Relaxed structures: R-3c GaF3(11-20) on Fm-3m NaF(100)

2 cells of GaF3(11-20) on 7 of NaF(100), with [2-201] along [01-3]; the film is strained by +1.9% and −3.5% in the plane and +1.1% along its normal. The learned potential PET-MAD placed the film on the substrate, for up to three pairs of terminations. DFT then relaxed up to 6 Å on each side of the interface, with the rest of the substrate held and the rest of the film rigid, and the same atoms of each slab alone.

The interface (152 F, 32 Ga and 56 Na atoms), relaxed in r2SCAN+rVV10:
240
Lattice="3.2144 6.4288 0 -9.6432 3.2144 0 0 0 51.2" pbc="T T F"
F -6.427 3.213 6.733
F -3.212 3.213 6.733
F 0.002 3.213 6.733
F -6.427 6.427 6.733
F -3.212 6.427 6.733
F 0.002 6.427 6.733
F -6.427 9.641 6.733
Na -1.607 1.605 6.769
Na -8.035 4.819 6.769
Na -4.821 4.819 6.769
Na -1.607 4.819 6.769
Na 1.608 4.819 6.769
Na -4.821 8.033 6.769
Na -1.607 8.033 6.769
F -4.814 1.611 9.05
F -1.6 1.611 9.05
Na -9.637 3.217 9.044
Na -6.423 3.217 9.044
Na -3.209 3.217 9.044
Na 0.006 3.217 9.044
F -8.028 4.825 9.05
F -4.814 4.825 9.05
F -1.6 4.825 9.05
F 1.615 4.825 9.05
Na -6.423 6.432 9.044
Na -3.209 6.432 9.044
Na 0.006 6.432 9.044
F -4.814 8.04 9.05
F 0 0 11.338
Na -4.822 1.607 11.338
Na -1.607 1.607 11.338
F -6.429 3.214 11.338
F -3.214 3.214 11.338
F 0 3.214 11.338
Na -8.036 4.822 11.338
Na -4.822 4.822 11.338
Na -1.607 4.822 11.338
Na 1.607 4.822 11.338
F -6.429 6.429 11.338
F -3.214 6.429 11.338
F 0 6.429 11.338
Na -4.822 8.036 11.338
Na 0 0 13.611
F -4.822 1.607 13.611
F -1.607 1.607 13.611
Na -6.429 3.214 13.611
Na -3.214 3.214 13.611
Na 0 3.214 13.611
F -8.036 4.822 13.611
F -4.822 4.822 13.611
F -1.607 4.822 13.611
F 1.607 4.822 13.611
Na -6.429 6.429 13.611
Na -3.214 6.429 13.611
Na 0 6.429 13.611
F -4.822 8.036 13.611
F 0 0 15.884
Na -4.822 1.607 15.884
Na -1.607 1.607 15.884
F -6.429 3.214 15.884
F -3.214 3.214 15.884
F 0 3.214 15.884
Na -8.036 4.822 15.884
Na -4.822 4.822 15.884
Na -1.607 4.822 15.884
Na 1.607 4.822 15.884
F -6.429 6.429 15.884
F -3.214 6.429 15.884
F 0 6.429 15.884
Na -4.822 8.036 15.884
F -4.822 4.823 18.139
F -4.813 1.604 18.173
F -1.601 1.61 18.207
Na -6.427 3.21 18.162
Na -3.208 3.208 18.168
Na 0 3.216 18.194
F -8.046 4.822 18.157
F -1.597 4.824 18.158
F 1.602 4.821 18.208
Na -6.435 6.437 18.169
Na -3.216 6.435 18.159
Na 0.016 6.434 18.198
Na 3.199 6.426 18.196
F -4.83 8.042 18.173
F -6.44 3.249 20.448
Na -8.053 4.82 20.377
Na -4.817 4.828 20.375
Na -1.596 4.831 20.381
F -3.203 6.403 20.437
F 0.002 0.045 20.546
F -3.176 3.23 20.465
F -6.47 6.412 20.469
Na -1.619 8.014 20.451
Na -4.812 8.053 20.452
Na -1.608 1.608 20.556
F -0.001 3.219 20.567
Na 1.611 4.826 20.557
F -0.001 6.39 20.552
F -4.811 4.826 22.513
F -1.618 7.874 22.625
F -4.824 8.208 22.619
Na -3.345 3.187 22.737
F -1.613 1.722 22.822
F 1.617 4.719 22.818
Na -6.301 6.45 22.751
Na -6.211 3.111 22.885
Na -3.451 6.545 22.984
Na 0.056 6.477 23.038
Na 3.151 6.394 23.054
Na -0.005 3.232 23.449
F -7.438 4.425 24.102
F -2.103 5.245 24.103
F -4.084 3.23 24.787
F -5.462 6.436 24.782
F -0.007 1.81 25.132
F 0.083 4.614 25.165
F -0.588 7.141 25.253
F -5.753 8.946 25.252
Ga -8.162 4.226 25.796
Ga -1.394 5.435 25.811
Ga -3.221 2.331 26.035
Ga -6.331 7.33 26.035
F -2.227 3.856 26.495
F -7.324 5.801 26.475
F -2.865 6.4 26.649
F -6.683 3.284 26.651
F -1.879 1.378 26.856
F 1.977 5.084 26.86
F -4.347 2.217 27.47
F -9.027 3.901 27.494
F -0.519 5.774 27.497
F -5.202 7.447 27.466
F -4.781 4.833 27.671
F 0.044 3.227 27.782
Ga -5.664 3.27 28.279
Ga -3.891 6.393 28.277
Ga -0.746 1.607 28.365
Ga 0.839 4.848 28.364
F -3.167 8.043 28.86
F 1.651 6.443 29.025
F -2.128 2.572 29.203
F -6.964 4.215 29.198
F -2.601 5.447 29.205
F -7.431 7.093 29.209
F -4.532 3.358 29.841
F -5.014 6.308 29.846
F 0.294 1.778 29.93
F -0.195 4.674 29.938
F -0.762 7.237 30.154
F -5.573 8.854 30.151
Ga -3.167 2.422 30.767
Ga -7.988 4.029 30.767
Ga -1.565 5.636 30.767
Ga -6.386 7.243 30.767
F -2.36 4.026 31.406
F -7.181 5.633 31.406
F -1.817 1.451 31.642
F -6.638 3.059 31.642
F 1.899 4.993 31.638
F -2.923 6.6 31.638
F -4.224 2.271 32.331
F -9.046 3.878 32.331
F -0.513 5.788 32.338
F -5.334 7.396 32.338
F 0.048 3.225 32.579
F -4.774 4.832 32.579
Ga -0.761 1.618 33.209
Ga -5.583 3.225 33.209
Ga 0.851 4.833 33.209
Ga -3.97 6.44 33.209
F 1.658 6.437 33.847
F -3.163 8.044 33.847
F -2.119 2.582 34.08
F -6.941 4.189 34.08
F -2.62 5.469 34.084
F -7.442 7.077 34.084
F 0.291 1.77 34.779
F -4.531 3.377 34.779
F -0.206 4.682 34.773
F -5.028 6.289 34.773
F -0.756 7.243 35.021
F -5.577 8.851 35.021
Ga -3.167 2.422 35.651
Ga -7.988 4.029 35.651
Ga -1.565 5.636 35.651
Ga -6.386 7.243 35.651
F -2.36 4.026 36.289
F -7.181 5.633 36.289
F -1.817 1.451 36.526
F -6.638 3.059 36.526
F 1.899 4.993 36.522
F -2.923 6.6 36.522
F -4.224 2.271 37.215
F -9.046 3.878 37.215
F -0.513 5.788 37.221
F -5.334 7.396 37.221
F 0.048 3.225 37.463
F -4.774 4.832 37.463
Ga -0.761 1.618 38.093
Ga -5.583 3.225 38.093
Ga 0.851 4.833 38.093
Ga -3.97 6.44 38.093
F 1.654 6.438 38.716
F -3.168 8.045 38.716
F -2.13 2.567 38.969
F -6.952 4.174 38.969
F -2.609 5.488 38.984
F -7.43 7.096 38.984
F 0.278 1.767 39.666
F -4.544 3.374 39.666
F -0.179 4.695 39.673
F -5.001 6.303 39.673
F -0.776 7.248 39.973
F -5.598 8.855 39.973
Ga -3.19 2.441 40.547
Ga -8.012 4.048 40.547
Ga -1.542 5.615 40.554
Ga -6.364 7.222 40.554
F -2.336 4.012 41.156
F -7.157 5.62 41.156
F -1.844 1.442 41.365
F -6.666 3.049 41.365
F 1.935 4.964 41.427
F -2.887 6.571 41.427
F -4.161 2.335 42.193
F 0.094 3.211 42.156
F -8.982 3.942 42.193
F -4.728 4.818 42.156
F -0.57 5.732 42.201
F -5.391 7.34 42.201
Ga -0.793 1.67 42.899
Ga -5.614 3.277 42.899
Ga 0.863 4.805 42.951
Ga -3.959 6.412 42.951
F 1.693 6.434 43.505
F -3.129 8.042 43.505
F -1.457 2.582 44.202
F -6.279 4.189 44.202
F 1.102 3.999 44.449
F -3.719 5.606 44.449

The strained slab of R-3c GaF3(11-20) alone (96 F and 32 Ga atoms), relaxed in r2SCAN+rVV10:
128
Lattice="3.2144 6.4288 0 -9.6432 3.2144 0 0 0 33.6" pbc="T T F"
F -3.751 3.361 6.876
F -0.937 4.699 6.909
F -8.601 4.975 6.902
F -5.778 6.306 6.897
F -0.759 7.251 7.669
F -5.585 8.855 7.673
Ga -3.196 2.469 8.243
Ga -8.023 4.072 8.249
Ga -1.528 5.603 8.252
Ga -6.354 7.207 8.25
F -1.747 1.533 8.963
F -6.568 3.144 8.963
F -2.365 4.038 9.011
F 1.837 4.92 8.966
F -7.186 5.639 9.008
F -2.984 6.532 8.967
F -4.243 2.274 9.781
F -9.066 3.871 9.789
F -0.488 5.798 9.792
F -5.311 7.4 9.79
F 0.045 3.227 10.014
F -4.777 4.837 10.016
Ga -0.773 1.636 10.613
Ga -5.593 3.247 10.613
Ga 0.863 4.817 10.616
Ga -3.958 6.425 10.617
F 1.655 6.44 11.188
F -3.165 8.05 11.183
F -2.126 2.563 11.498
F -6.945 4.17 11.502
F -2.61 5.492 11.502
F -7.429 7.1 11.5
F 0.288 1.761 12.187
F -4.537 3.367 12.19
F -0.195 4.694 12.191
F -5.017 6.301 12.192
F -0.762 7.245 12.458
F -5.58 8.851 12.46
Ga -3.167 2.423 13.069
Ga -7.988 4.03 13.069
Ga -1.565 5.637 13.069
Ga -6.386 7.244 13.069
F -2.36 4.026 13.707
F -7.181 5.633 13.707
F -1.817 1.452 13.944
F -6.638 3.059 13.944
F 1.899 4.993 13.94
F -2.923 6.601 13.94
F -4.224 2.272 14.632
F -9.046 3.879 14.632
F -0.513 5.789 14.639
F -5.334 7.396 14.639
F 0.048 3.226 14.881
F -4.774 4.833 14.881
Ga -0.761 1.619 15.511
Ga -5.583 3.226 15.511
Ga 0.851 4.833 15.511
Ga -3.97 6.441 15.511
F 1.658 6.437 16.149
F -3.163 8.044 16.149
F -2.119 2.583 16.382
F -6.941 4.19 16.382
F -2.62 5.47 16.386
F -7.442 7.077 16.386
F 0.291 1.771 17.081
F -4.531 3.378 17.081
F -0.206 4.682 17.074
F -5.028 6.29 17.074
F -0.756 7.244 17.323
F -5.577 8.851 17.323
Ga -3.167 2.423 17.953
Ga -7.988 4.03 17.953
Ga -1.565 5.637 17.953
Ga -6.386 7.244 17.953
F -2.36 4.026 18.591
F -7.181 5.633 18.591
F -1.817 1.452 18.828
F -6.638 3.059 18.828
F 1.899 4.993 18.824
F -2.923 6.601 18.824
F -4.224 2.272 19.516
F -9.046 3.879 19.516
F -0.513 5.789 19.523
F -5.334 7.396 19.523
F 0.048 3.226 19.765
F -4.774 4.833 19.765
Ga -0.761 1.619 20.395
Ga -5.583 3.226 20.395
Ga 0.851 4.833 20.395
Ga -3.97 6.441 20.395
F 1.654 6.438 21.017
F -3.168 8.046 21.017
F -2.13 2.567 21.271
F -6.952 4.174 21.271
F -2.609 5.489 21.286
F -7.43 7.096 21.286
F 0.278 1.768 21.968
F -4.544 3.375 21.968
F -0.179 4.696 21.975
F -5.001 6.303 21.975
F -0.776 7.248 22.275
F -5.598 8.855 22.275
Ga -3.19 2.442 22.848
Ga -8.012 4.049 22.848
Ga -1.542 5.615 22.856
Ga -6.364 7.223 22.856
F -2.336 4.013 23.458
F -7.157 5.62 23.458
F -1.844 1.442 23.667
F -6.666 3.05 23.667
F 1.935 4.964 23.729
F -2.887 6.571 23.729
F -4.161 2.336 24.494
F 0.094 3.212 24.458
F -8.982 3.943 24.494
F -4.728 4.819 24.458
F -0.57 5.733 24.503
F -5.391 7.34 24.503
Ga -0.793 1.671 25.201
Ga -5.614 3.278 25.201
Ga 0.863 4.805 25.253
Ga -3.959 6.413 25.253
F 1.693 6.435 25.807
F -3.129 8.042 25.807
F -1.457 2.582 26.504
F -6.279 4.189 26.504
F 1.102 4 26.75
F -3.719 5.607 26.75
